Relaxed crystal structures

BaCu2GeSe2S2 (P3121), relaxed in r2SCAN:
{"group": "P3_121", "cell": {"a": 6.369, "c": 15.902}, "sites": [["Ba", "3a", 0.4409, 0, "1/3"], ["Ge", "3b", 0.2719, 0, "5/6"], ["Cu", "6c", 0.9373, 0.3657, 0.9036], ["Se", "6c", 0.5317, 0.0459, 0.9479], ["S", "6c", 0.2301, 0.3309, 0.8303]]}

BaAu2GeS4 (I222), relaxed in r2SCAN:
{"group": "I222", "cell": {"a": 7.852, "b": 6.381, "c": 8.125}, "sites": [["Ba", "2a", 0, 0, 0], ["Ge", "2c", 0, 0, 0.5], ["Au", "4j", 0, 0.5, 0.3206], ["S", "8k", 0.1652, 0.1976, 0.3364]]}

RbCuGeS3 (C2/c), relaxed in r2SCAN:
{"group": "C2/c", "cell": {"a": 10.668, "b": 10.668, "c": 20.195, "beta": 97.6}, "sites": [["Rb", "8f", 0.4179, 0.3108, 0.4154], ["Rb", "8f", 0.1646, 0.564, 0.4149], ["Cu", "8f", 0.2447, 0.1875, 0.2499], ["Cu", "4e", 0, 0.9427, 0.25], ["Cu", "4e", 0, 0.4322, 0.25], ["Ge", "8f", 0.0304, 0.1874, 0.371], ["Ge", "8f", 0.2794, 0.9376, 0.3678], ["S", "8f", 0.1746, 0.0606, 0.4399], ["S", "8f", 0.9205, 0.3145, 0.4396], ["S", "8f", 0.1429, 0.3133, 0.3179], ["S", "8f", 0.8912, 0.0615, 0.318], ["S", "8f", 0.3904, 0.0625, 0.3121], ["S", "8f", 0.1405, 0.8126, 0.3122]]}

SrCu2GeSe2S2 (P3121), relaxed in r2SCAN:
{"group": "P3_121", "cell": {"a": 6.28, "c": 15.701}, "sites": [["Sr", "3a", 0.4548, 0, "1/3"], ["Ge", "3b", 0.2691, 0, "5/6"], ["Cu", "6c", 0.9303, 0.3607, 0.9036], ["Se", "6c", 0.5288, 0.039, 0.9489], ["S", "6c", 0.2259, 0.3336, 0.8298]]}

RaCu2GeSe2S2 (P3121), relaxed in r2SCAN:
{"group": "P3_121", "cell": {"a": 6.432, "c": 16.062}, "sites": [["Ra", "3a", 0.4313, 0, "1/3"], ["Ge", "3b", 0.2742, 0, "5/6"], ["Cu", "6c", 0.9416, 0.3683, 0.9033], ["Se", "6c", 0.5332, 0.0505, 0.9472], ["S", "6c", 0.2337, 0.3292, 0.8308]]}

BaCu2GeSe2S2 (Ama2), relaxed in r2SCAN:
{"group": "Ama2", "cell": {"a": 10.692, "b": 11.055, "c": 6.442}, "sites": [["Ba", "4a", 0, 0, 0], ["Ge", "4b", 0.25, 0.8635, 0.574], ["Cu", "8c", 0.1306, 0.7109, 0.0884], ["Se", "8c", 0.0793, 0.757, 0.7266], ["S", "4b", 0.25, 0.0511, 0.7123], ["S", "4b", 0.25, 0.8737, 0.2285]]}

BaCu2GeSe2S2 (Ama2), relaxed in r2SCAN:
{"group": "Ama2", "cell": {"a": 10.54, "b": 11.129, "c": 6.458}, "sites": [["Ba", "4a", 0, 0, 0], ["Ge", "4b", 0.25, 0.8485, 0.5864], ["Cu", "8c", 0.116, 0.7114, 0.0587], ["S", "8c", 0.079, 0.7559, 0.7185], ["Se", "4b", 0.25, 0.0518, 0.7068], ["Se", "4b", 0.25, 0.8697, 0.2221]]}

BaCu2GeSe2S2 (C2), relaxed in r2SCAN:
{"group": "I2", "cell": {"a": 6.376, "b": 8.239, "c": 7.498, "beta": 92.35}, "sites": [["Ba", "2a", 0, 0, 0], ["Ge", "2a", 0, 0.4918, 0], ["Cu", "2b", 0.5, 0.3372, 0], ["Cu", "2b", 0.5, 0.6549, 0], ["S", "4c", 0.2213, 0.3353, 0.1627], ["Se", "4c", 0.2033, 0.6616, 0.8173]]}
